Relaxed structures: amorphous Al0.7In0.3O1.5 on GaN

The learned potential PET-MAD made the insulator by melting and quenching. DFT then relaxed each cell, the stacks only partly.

A periodic stack with two interfaces, and hydrogen caps where the channel is cut (Al35Ga120H18In15N120O84), relaxed in r2SCAN:
392
Lattice="9.5674 5.5237 0 -9.5674 5.5237 0 0 0 46.2112" pbc="T T T"
Ga 0.038 5.474 0.03
Ga 4.786 8.222 -0.005
Ga -4.776 8.256 0.014
Ga 6.379 5.481 0.088
Ga -1.598 8.255 0.107
Ga -3.147 5.474 0.182
N 0.051 1.765 0.618
N 1.615 4.53 0.607
N -7.927 4.578 0.552
N -6.347 7.31 0.627
N 0.048 7.348 0.598
N 6.401 7.346 0.604
N -4.748 4.53 0.677
N -1.541 4.524 0.674
N 4.775 4.569 0.678
N -3.194 7.327 0.721
N 3.192 7.355 0.65
N -1.56 10.093 0.685
Ga -7.97 4.601 2.548
Ga -3.184 1.847 2.577
Ga 0.009 1.831 2.565
Ga -4.786 4.59 2.615
Ga -1.581 4.584 2.608
Ga 1.601 4.589 2.57
Ga 4.777 4.6 2.603
Ga -6.377 7.361 2.582
Ga -3.197 7.367 2.637
Ga 0.014 7.365 2.581
Ga 3.187 7.367 2.587
Ga -1.585 10.128 2.612
N 0 0 3.237
N -4.784 2.762 3.237
N -1.595 2.762 3.237
N 1.595 2.762 3.237
N 4.784 2.762 3.237
N -6.378 5.524 3.237
N -3.189 5.524 3.237
N 0 5.524 3.237
N 3.189 5.524 3.237
N 6.378 5.524 3.237
N -1.595 8.286 3.237
N 1.595 8.286 3.237
Ga 0 0 5.194
Ga -4.784 2.762 5.194
Ga -1.595 2.762 5.194
Ga 1.595 2.762 5.194
Ga 4.784 2.762 5.194
Ga -6.378 5.524 5.194
Ga -3.189 5.524 5.194
Ga 0 5.524 5.194
Ga 3.189 5.524 5.194
Ga 6.378 5.524 5.194
Ga -1.595 8.286 5.194
Ga 1.595 8.286 5.194
N -3.189 1.841 5.835
N 0 1.841 5.835
N 3.189 1.841 5.835
N -7.973 4.603 5.835
N -4.784 4.603 5.835
N -1.595 4.603 5.835
N 1.595 4.603 5.835
N 4.784 4.603 5.835
N 7.973 4.603 5.835
N -3.189 7.365 5.835
N 0 7.365 5.835
N 3.189 7.365 5.835
Ga -3.189 1.841 7.792
Ga 0 1.841 7.792
Ga 3.189 1.841 7.792
Ga -7.973 4.603 7.792
Ga -4.784 4.603 7.792
Ga -1.595 4.603 7.792
Ga 1.595 4.603 7.792
Ga 4.784 4.603 7.792
Ga 7.973 4.603 7.792
Ga -3.189 7.365 7.792
Ga 0 7.365 7.792
Ga 3.189 7.365 7.792
N 0 0 8.432
N -4.784 2.762 8.432
N -1.595 2.762 8.432
N 1.595 2.762 8.432
N 4.784 2.762 8.432
N -6.378 5.524 8.432
N -3.189 5.524 8.432
N 0 5.524 8.432
N 3.189 5.524 8.432
N 6.378 5.524 8.432
N -1.595 8.286 8.432
N 1.595 8.286 8.432
Ga 0 0 10.389
Ga -4.784 2.762 10.389
Ga -1.595 2.762 10.389
Ga 1.595 2.762 10.389
Ga 4.784 2.762 10.389
Ga -6.378 5.524 10.389
Ga -3.189 5.524 10.389
Ga 0 5.524 10.389
Ga 3.189 5.524 10.389
Ga 6.378 5.524 10.389
Ga -1.595 8.286 10.389
Ga 1.595 8.286 10.389
N -3.189 1.841 11.029
N 0 1.841 11.029
N 3.189 1.841 11.029
N -7.973 4.603 11.029
N -4.784 4.603 11.029
N -1.595 4.603 11.029
N 1.595 4.603 11.029
N 4.784 4.603 11.029
N 7.973 4.603 11.029
N -3.189 7.365 11.029
N 0 7.365 11.029
N 3.189 7.365 11.029
H -3.189 1.841 12.049
H 0 1.841 12.049
H 3.189 1.841 12.049
H -7.973 4.603 12.049
H -1.595 4.603 12.049
H 4.784 4.603 12.049
H -3.189 7.365 12.049
H 0 7.365 12.049
H 3.189 7.365 12.049
H -3.189 1.841 16.009
H 0 1.841 16.009
H 3.189 1.841 16.009
H -7.973 4.603 16.009
H -1.595 4.603 16.009
H 4.784 4.603 16.009
H -3.189 7.365 16.009
H 0 7.365 16.009
H 3.189 7.365 16.009
N -3.189 1.841 17.029
N 0 1.841 17.029
N 3.189 1.841 17.029
N -7.973 4.603 17.029
N -4.784 4.603 17.029
N -1.595 4.603 17.029
N 1.595 4.603 17.029
N 4.784 4.603 17.029
N 7.973 4.603 17.029
N -3.189 7.365 17.029
N 0 7.365 17.029
N 3.189 7.365 17.029
Ga 0 0 17.669
Ga -4.784 2.762 17.669
Ga -1.595 2.762 17.669
Ga 1.595 2.762 17.669
Ga 4.784 2.762 17.669
Ga -6.378 5.524 17.669
Ga -3.189 5.524 17.669
Ga 0 5.524 17.669
Ga 3.189 5.524 17.669
Ga 6.378 5.524 17.669
Ga -1.595 8.286 17.669
Ga 1.595 8.286 17.669
N 0 0 19.626
N -4.784 2.762 19.626
N -1.595 2.762 19.626
N 1.595 2.762 19.626
N 4.784 2.762 19.626
N -6.378 5.524 19.626
N -3.189 5.524 19.626
N 0 5.524 19.626
N 3.189 5.524 19.626
N 6.378 5.524 19.626
N -1.595 8.286 19.626
N 1.595 8.286 19.626
Ga -3.189 1.841 20.266
Ga 0 1.841 20.266
Ga 3.189 1.841 20.266
Ga -7.973 4.603 20.266
Ga -4.784 4.603 20.266
Ga -1.595 4.603 20.266
Ga 1.595 4.603 20.266
Ga 4.784 4.603 20.266
Ga 7.973 4.603 20.266
Ga -3.189 7.365 20.266
Ga 0 7.365 20.266
Ga 3.189 7.365 20.266
N -3.189 1.841 22.223
N 0 1.841 22.223
N 3.189 1.841 22.223
N -7.973 4.603 22.223
N -4.784 4.603 22.223
N -1.595 4.603 22.223
N 1.595 4.603 22.223
N 4.784 4.603 22.223
N 7.973 4.603 22.223
N -3.189 7.365 22.223
N 0 7.365 22.223
N 3.189 7.365 22.223
Ga 0 0 22.863
Ga -4.784 2.762 22.863
Ga -1.595 2.762 22.863
Ga 1.595 2.762 22.863
Ga 4.784 2.762 22.863
Ga -6.378 5.524 22.863
Ga -3.189 5.524 22.863
Ga 0 5.524 22.863
Ga 3.189 5.524 22.863
Ga 6.378 5.524 22.863
Ga -1.595 8.286 22.863
Ga 1.595 8.286 22.863
N 0 0 24.82
N -4.784 2.762 24.82
N -1.595 2.762 24.82
N 1.595 2.762 24.82
N 4.784 2.762 24.82
N -6.378 5.524 24.82
N -3.189 5.524 24.82
N 0 5.524 24.82
N 3.189 5.524 24.82
N 6.378 5.524 24.82
N -1.595 8.286 24.82
N 1.595 8.286 24.82
Ga 3.192 1.847 25.427
Ga -1.594 4.599 25.438
Ga 1.598 4.613 25.427
Ga -0.013 7.372 25.448
Ga -3.193 1.846 25.519
Ga -0.013 1.847 25.459
Ga -7.986 4.614 25.465
Ga -4.786 4.602 25.487
Ga 4.782 4.618 25.479
Ga 7.967 4.604 25.515
Ga -3.18 7.373 25.463
Ga 3.192 7.374 25.476
N 3.175 1.888 27.346
N -0.045 1.906 27.395
N -1.596 4.628 27.357
N -8.034 4.659 27.424
N 1.595 4.661 27.352
N -3.189 7.407 27.396
N -0.039 7.401 27.372
N 3.171 7.427 27.435
N -3.219 1.884 27.518
N -4.808 4.638 27.47
N 7.934 4.637 27.492
N 4.747 4.674 27.452
Ga 1.578 2.827 27.92
Ga 4.77 2.805 27.977
Ga -6.429 5.58 27.997
Ga -3.156 5.561 27.996
Ga -0.008 5.567 27.962
Ga 3.135 5.584 28.049
Ga 1.527 8.332 27.976
Ga -0.061 0.078 28.109
Ga -1.611 2.842 28.1
Ga -4.818 2.812 28.176
Ga 6.339 5.547 28.171
Ga -1.615 8.297 28.165
O 1.618 2.888 29.77
O 0.036 5.361 29.781
O -2.967 5.505 29.82
O -6.591 5.872 29.825
O 1.458 8.19 29.83
O -4.677 8.295 29.795
O -0.014 0.517 29.915
O 2.817 5.717 29.939
O -1.767 3.095 29.977
O 6.251 5.568 30.047
O -1.409 8.192 29.959
O 4.366 8.251 30.034
Al 1.519 1.21 30.452
Al 2.836 7.402 30.589
Al 1.525 4.435 30.727
Al -1.458 4.788 30.68
In -4.697 6.392 30.714
Al 0.013 7.993 30.886
In -1.99 1.345 31.089
In 4.967 4.265 31.259
Al -4.844 3.304 31.795
O 0.146 4.128 31.858
O 2.926 4.117 31.916
O 1.879 1.432 32.114
O 0.875 6.869 32.096
O -4.513 4.953 32.174
O -1.73 5.781 32.2
O 3.084 8.183 32.181
O 0.136 9.204 32.177
O -3.674 2.162 32.432
O -4.793 7.763 32.406
O -0.994 0.84 32.784
Al 3.035 2.577 32.781
Al -0.084 5.559 32.836
O 6.02 5.044 32.923
Al 1.541 8.517 33.098
In -1.562 9.867 33.195
In -3.345 6.449 33.512
Al 5.695 6.569 33.811
In 0.832 0.859 33.91
O -7.596 4.611 33.939
O -2.099 8.082 34.111
O 2.481 2.371 34.418
O 0.144 5.208 34.536
O 1.481 7.842 34.797
O -2.784 4.901 34.898
O 4.305 6.463 34.876
O -4.714 6.619 35.136
O -0.731 10.477 35.091
O -2.854 1.808 35.199
In -1.287 3.62 35.165
Al 2.399 9.349 35.452
O -0.209 1.934 35.562
Al 3.63 2.255 35.724
O -5.396 3.749 35.658
Al 0.696 6.477 35.672
In -1.584 8.729 36.047
Al -4.115 5.112 36.082
Al 7.941 6.192 36.095
Al 5.189 7.847 36.255
Al 3.687 5.647 36.356
O 6.649 4.979 36.491
O 3.593 3.855 36.601
O -0.731 6.889 36.574
O 1.937 5.976 36.819
O 1.657 9.969 36.886
O -6.533 6.823 37.068
O -3.44 3.627 37.176
O 4.558 6.723 37.422
O -3.853 6.244 37.525
In 1.058 1.115 37.659
O -0.968 0.83 37.809
O -1.928 8.748 38.088
Al 6.402 4.515 38.186
Al -5.417 6.35 38.362
O 1.344 3.024 38.525
Al 3.125 3.565 38.49
In -1.919 6.688 38.475
Al 2.256 9.506 38.494
O -5.633 4.623 38.645
Al 1.56 6.331 38.576
O 4.919 3.895 38.817
Al -3.953 3.955 38.853
O 1.891 7.939 38.981
O -0.081 5.817 39.108
O -8.166 5.275 39.353
Al -1.493 1.15 39.51
O 2.594 5.139 39.453
O 6.684 5.649 39.511
O -5.881 7.56 39.521
O -1.716 2.865 39.617
O -3.036 5.232 39.791
In 0.062 3.928 40.029
O -4.21 2.83 40.132
O -2.825 7.841 40.321
Al 4.99 2.972 40.429
In 5.153 6.397 40.75
O -0.568 0.761 41.006
Al -8.778 5.207 40.953
Al -2.762 3.311 41.221
Al 2.797 5.095 41.274
Al -3.314 6.162 41.307
O 4.42 4.413 41.352
Al -1.561 8.414 41.521
O 1.509 4.019 41.705
O 0.104 9.161 41.732
O -1.189 3.983 41.815
O -4.711 7.216 41.817
O 3.222 6.729 41.894
O -3.807 4.614 42.148
O 6.521 7.264 42.089
O -1.798 6.747 42.2
O 7.086 4.106 42.34
O -7.684 5.428 42.333
In 7.866 6.136 43.111
In -6.292 7.14 43.162
In 0.172 3.656 43.309
Al 1.012 9.694 43.27
Al 3.24 7.279 43.582
Al -4.438 4.492 43.752
Al -3.256 9.128 43.816
Al -1.701 6.309 43.866
O 1.833 8.382 44.165
O -1.246 2.403 44.338
O 1.753 2.567 44.281
O 4.593 8.376 44.293
O -0.095 10.619 44.295
O 4.84 2.807 44.376
O -5.804 5.481 44.377
O -0.233 5.493 44.396
O 3.111 5.806 44.439
O 6.466 5.22 44.513
O -3.049 5.335 44.536
O -1.929 7.987 44.503
Ga -1.534 2.685 46.136
Ga 1.641 2.677 46.149
Ga 1.643 8.259 46.12
Ga 0.004 10.987 46.135
Ga -6.288 5.481 46.195
Ga 3.205 5.489 46.185

A periodic stack with two interfaces, and hydrogen caps where the channel is cut (Al35Ga120H18In15N120O84), relaxed in r2SCAN:
392
Lattice="9.5674 5.5237 0 -9.5674 5.5237 0 0 0 46.6935" pbc="T T T"
Ga 0.018 5.524 0.037
Ga -1.624 8.278 -0.004
Ga 1.659 8.296 0.036
Ga 0.047 10.973 0.009
Ga -3.175 5.504 0.105
Ga 4.823 8.246 0.059
Ga -4.766 8.264 0.09
N -0.001 1.815 0.536
N -4.804 4.584 0.598
N 4.812 4.624 0.575
N 0.023 7.396 0.586
N -3.136 1.842 0.659
N 3.18 1.836 0.659
N -7.91 4.601 0.683
N -1.57 4.593 0.693
N 1.599 4.601 0.672
N -3.171 7.345 0.722
N 3.223 7.325 0.664
N -1.576 10.111 0.652
Ga -0.002 1.84 2.545
Ga -3.176 1.842 2.597
Ga 3.182 1.836 2.591
Ga -7.961 4.606 2.604
Ga -4.796 4.604 2.58
Ga -1.589 4.597 2.615
Ga 1.598 4.602 2.598
Ga 4.786 4.613 2.566
Ga -3.184 7.365 2.63
Ga 0.001 7.372 2.571
Ga 3.192 7.356 2.599
Ga -1.593 10.125 2.592
N 0 0 3.237
N -4.784 2.762 3.237
N -1.595 2.762 3.237
N 1.595 2.762 3.237
N 4.784 2.762 3.237
N -6.378 5.524 3.237
N -3.189 5.524 3.237
N 0 5.524 3.237
N 3.189 5.524 3.237
N 6.378 5.524 3.237
N -1.595 8.286 3.237
N 1.595 8.286 3.237
Ga 0 0 5.194
Ga -4.784 2.762 5.194
Ga -1.595 2.762 5.194
Ga 1.595 2.762 5.194
Ga 4.784 2.762 5.194
Ga -6.378 5.524 5.194
Ga -3.189 5.524 5.194
Ga 0 5.524 5.194
Ga 3.189 5.524 5.194
Ga 6.378 5.524 5.194
Ga -1.595 8.286 5.194
Ga 1.595 8.286 5.194
N -3.189 1.841 5.834
N 0 1.841 5.834
N 3.189 1.841 5.834
N -7.973 4.603 5.834
N -4.784 4.603 5.834
N -1.595 4.603 5.834
N 1.595 4.603 5.834
N 4.784 4.603 5.834
N 7.973 4.603 5.834
N -3.189 7.365 5.834
N 0 7.365 5.834
N 3.189 7.365 5.834
Ga -3.189 1.841 7.792
Ga 0 1.841 7.792
Ga 3.189 1.841 7.792
Ga -7.973 4.603 7.792
Ga -4.784 4.603 7.792
Ga -1.595 4.603 7.792
Ga 1.595 4.603 7.792
Ga 4.784 4.603 7.792
Ga 7.973 4.603 7.792
Ga -3.189 7.365 7.792
Ga 0 7.365 7.792
Ga 3.189 7.365 7.792
N 0 0 8.432
N -4.784 2.762 8.432
N -1.595 2.762 8.432
N 1.595 2.762 8.432
N 4.784 2.762 8.432
N -6.378 5.524 8.432
N -3.189 5.524 8.432
N 0 5.524 8.432
N 3.189 5.524 8.432
N 6.378 5.524 8.432
N -1.595 8.286 8.432
N 1.595 8.286 8.432
Ga 0 0 10.389
Ga -4.784 2.762 10.389
Ga -1.595 2.762 10.389
Ga 1.595 2.762 10.389
Ga 4.784 2.762 10.389
Ga -6.378 5.524 10.389
Ga -3.189 5.524 10.389
Ga 0 5.524 10.389
Ga 3.189 5.524 10.389
Ga 6.378 5.524 10.389
Ga -1.595 8.286 10.389
Ga 1.595 8.286 10.389
N -3.189 1.841 11.029
N 0 1.841 11.029
N 3.189 1.841 11.029
N -7.973 4.603 11.029
N -4.784 4.603 11.029
N -1.595 4.603 11.029
N 1.595 4.603 11.029
N 4.784 4.603 11.029
N 7.973 4.603 11.029
N -3.189 7.365 11.029
N 0 7.365 11.029
N 3.189 7.365 11.029
H -3.189 1.841 12.049
H 0 1.841 12.049
H 3.189 1.841 12.049
H -7.973 4.603 12.049
H -1.595 4.603 12.049
H 4.784 4.603 12.049
H -3.189 7.365 12.049
H 0 7.365 12.049
H 3.189 7.365 12.049
H -3.189 1.841 16.009
H 0 1.841 16.009
H 3.189 1.841 16.009
H -7.973 4.603 16.009
H -1.595 4.603 16.009
H 4.784 4.603 16.009
H -3.189 7.365 16.009
H 0 7.365 16.009
H 3.189 7.365 16.009
N -3.189 1.841 17.029
N 0 1.841 17.029
N 3.189 1.841 17.029
N -7.973 4.603 17.029
N -4.784 4.603 17.029
N -1.595 4.603 17.029
N 1.595 4.603 17.029
N 4.784 4.603 17.029
N 7.973 4.603 17.029
N -3.189 7.365 17.029
N 0 7.365 17.029
N 3.189 7.365 17.029
Ga 0 0 17.669
Ga -4.784 2.762 17.669
Ga -1.595 2.762 17.669
Ga 1.595 2.762 17.669
Ga 4.784 2.762 17.669
Ga -6.378 5.524 17.669
Ga -3.189 5.524 17.669
Ga 0 5.524 17.669
Ga 3.189 5.524 17.669
Ga 6.378 5.524 17.669
Ga -1.595 8.286 17.669
Ga 1.595 8.286 17.669
N 0 0 19.626
N -4.784 2.762 19.626
N -1.595 2.762 19.626
N 1.595 2.762 19.626
N 4.784 2.762 19.626
N -6.378 5.524 19.626
N -3.189 5.524 19.626
N 0 5.524 19.626
N 3.189 5.524 19.626
N 6.378 5.524 19.626
N -1.595 8.286 19.626
N 1.595 8.286 19.626
Ga -3.189 1.841 20.266
Ga 0 1.841 20.266
Ga 3.189 1.841 20.266
Ga -7.973 4.603 20.266
Ga -4.784 4.603 20.266
Ga -1.595 4.603 20.266
Ga 1.595 4.603 20.266
Ga 4.784 4.603 20.266
Ga 7.973 4.603 20.266
Ga -3.189 7.365 20.266
Ga 0 7.365 20.266
Ga 3.189 7.365 20.266
N -3.189 1.841 22.223
N 0 1.841 22.223
N 3.189 1.841 22.223
N -7.973 4.603 22.223
N -4.784 4.603 22.223
N -1.595 4.603 22.223
N 1.595 4.603 22.223
N 4.784 4.603 22.223
N 7.973 4.603 22.223
N -3.189 7.365 22.223
N 0 7.365 22.223
N 3.189 7.365 22.223
Ga 0 0 22.863
Ga -4.784 2.762 22.863
Ga -1.595 2.762 22.863
Ga 1.595 2.762 22.863
Ga 4.784 2.762 22.863
Ga -6.378 5.524 22.863
Ga -3.189 5.524 22.863
Ga 0 5.524 22.863
Ga 3.189 5.524 22.863
Ga 6.378 5.524 22.863
Ga -1.595 8.286 22.863
Ga 1.595 8.286 22.863
N 0 0 24.82
N -4.784 2.762 24.82
N -1.595 2.762 24.82
N 1.595 2.762 24.82
N 4.784 2.762 24.82
N -6.378 5.524 24.82
N -3.189 5.524 24.82
N 0 5.524 24.82
N 3.189 5.524 24.82
N 6.378 5.524 24.82
N -1.595 8.286 24.82
N 1.595 8.286 24.82
Ga -3.209 1.857 25.447
Ga -1.601 4.62 25.449
Ga 1.591 4.617 25.425
Ga 4.771 4.588 25.403
Ga 0.007 7.371 25.443
Ga 0.008 1.852 25.491
Ga -7.974 4.603 25.519
Ga -4.784 4.604 25.505
Ga -6.371 7.347 25.468
Ga -3.206 7.365 25.491
Ga 3.189 7.352 25.485
Ga -1.581 10.133 25.465
N 4.802 4.566 27.307
N 1.534 4.684 27.318
N -1.631 4.66 27.389
N -6.389 7.271 27.383
N 3.182 7.304 27.415
N -3.231 7.394 27.439
N -0.017 7.417 27.374
N 6.313 7.384 27.431
N -0.005 1.911 27.475
N -4.774 4.584 27.467
N 7.977 4.666 27.495
N 1.556 10.113 27.522
Ga 6.308 5.533 27.813
Ga -1.665 2.842 27.981
Ga 1.651 2.859 28.002
Ga -0.024 5.569 27.956
Ga -1.615 8.306 27.98
Ga 4.676 2.8 28.144
Ga 3.232 5.396 28.086
Ga -6.368 5.49 28.137
Ga -3.206 5.554 28.108
Ga 1.621 8.23 28.057
Ga 0.008 0.08 28.197
Ga 4.698 8.28 28.162
O 2.933 3.602 29.12
O -2.048 2.899 29.79
O 0.048 5.743 29.806
O 4.178 5.707 29.808
O -1.452 8.107 29.847
O 5.316 3.093 29.939
O 1.634 7.808 29.918
O 4.184 8.378 29.93
O -0.081 0.481 30.038
O -6.363 5.46 29.984
O -3.08 5.79 29.957
O 0.637 2.974 30.504
Al 0.023 7.398 30.536
Al -3.028 7.49 30.515
Al 3.699 4.039 30.62
Al -0.82 1.981 30.653
Al 3.153 6.898 30.7
Al 0.682 4.642 31.063
Al -6.04 4.011 31.181
In -7.688 6.563 31.207
O 2.322 5.262 31.336
In -2.615 4.175 31.47
O 3.284 2.64 31.628
O -7.632 4.514 31.994
O -4.581 4.529 32.148
O -0.736 5.053 32.108
O -1.566 2.13 32.209
O -2.765 7.406 32.235
O 3.346 7.839 32.177
O -0.081 7.741 32.284
Al 0.805 9.153 33.039
O 1.428 1.752 33.149
Al -1.26 6.447 33.172
Al 2.915 2.75 33.343
O 4.68 3.734 33.462
Al -3.801 7.904 33.566
O -2.731 5.405 33.834
In -0.584 1.336 33.853
Al -4.453 5.025 33.88
Al 3.326 7.896 33.918
O -5.305 6.795 33.975
O -0.059 10.33 34.111
O 1.701 8.381 34.363
O 2.425 4.09 34.504
O 4.069 6.473 34.639
O -5.299 3.673 34.666
Al 4.116 4.686 34.814
O -0.529 6.137 34.8
O -2.656 7.872 34.853
O -2.501 1.803 35.002
In 0.472 4.409 35.428
O -0.012 2.383 35.53
Al -2.282 5.906 35.638
Al 5.583 6.74 35.641
Al -5.565 6.677 35.793
O 5.557 4.973 35.888
O -4.197 5.525 35.892
In 1.147 9.774 35.861
O -6.698 5.405 36.259
Al -1.582 2.563 36.366
O 3.912 2.773 36.393
O -1.672 4.341 36.383
Al -5.285 4.141 36.543
In -2.514 9.066 36.626
O 4.982 7.933 36.857
O -2.375 7.026 37.102
O -0.359 9.309 37.256
O 1.286 3.951 37.355
O 2.231 8.516 37.422
O -1.921 1.459 37.653
Al 2.991 3.512 37.664
O -5.027 4.492 38.345
O 3.122 5.252 38.275
In 3.668 7.241 38.284
O 0.368 6.646 38.368
Al 0.732 8.398 38.393
O 6.438 4.364 38.502
Al 1.307 5.204 38.612
In -1.779 6.261 38.781
Al 7.242 5.905 38.93
O 3.317 2.62 39.175
O -1.699 4.262 39.273
In -3.539 3.477 39.423
In -5.668 5.853 39.827
O 5.97 6.97 39.789
In 5.152 3.582 39.998
O -3.764 7.125 39.988
O 0.956 4.507 40.144
O 0.947 8.778 40.112
O 8.378 5.488 40.221
O 3.492 7.556 40.27
O -7.622 5.973 40.486
In 1.544 2.476 40.596
O -0.572 2.528 40.828
Al -0.698 4.321 40.822
O -1.383 6.191 40.791
O -4.118 4.766 41.014
Al 0.293 10.099 41.237
Al 4.884 6.704 41.332
O 4.916 4.969 41.371
Al -1.424 1.201 41.513
Al -3.275 6.266 41.541
Al 2.207 7.962 41.522
Al -0.614 7.109 42.125
O -0.915 8.833 42.079
O 2.424 3.231 42.301
O 1.091 6.727 42.293
O 6.561 7.132 42.36
O 1.739 9.513 42.405
O -0.336 0.294 42.543
O -0.626 4.389 42.616
O 3.701 7.387 42.565
O -4.414 7.057 42.686
O -2.06 6.452 43.013
In 1.391 4.672 43.518
In 3.283 1.989 43.718
In -1.425 9.993 43.772
Al -3.054 1.871 44.124
Al -1.586 4.843 44.073
Al 1.772 9.945 44.108
Al -3.312 7.177 44.172
Al 3.395 7.272 44.246
O -6.655 5.628 44.739
O -1.931 3.096 44.772
O 2.928 5.684 44.808
O 1.772 2.97 44.854
O -0.12 5.388 44.921
O 6.878 5.811 44.851
O 4.956 7.799 44.914
O -2.068 8.331 44.882
O 2.218 8.417 44.922
O -3.036 5.566 44.979
O -4.703 7.958 45.005
O 0.258 10.279 44.986
Ga -1.585 2.802 46.646
Ga 1.611 2.78 46.646
Ga -6.378 5.554 46.628
Ga 3.163 5.485 46.656
Ga 6.443 5.534 46.673
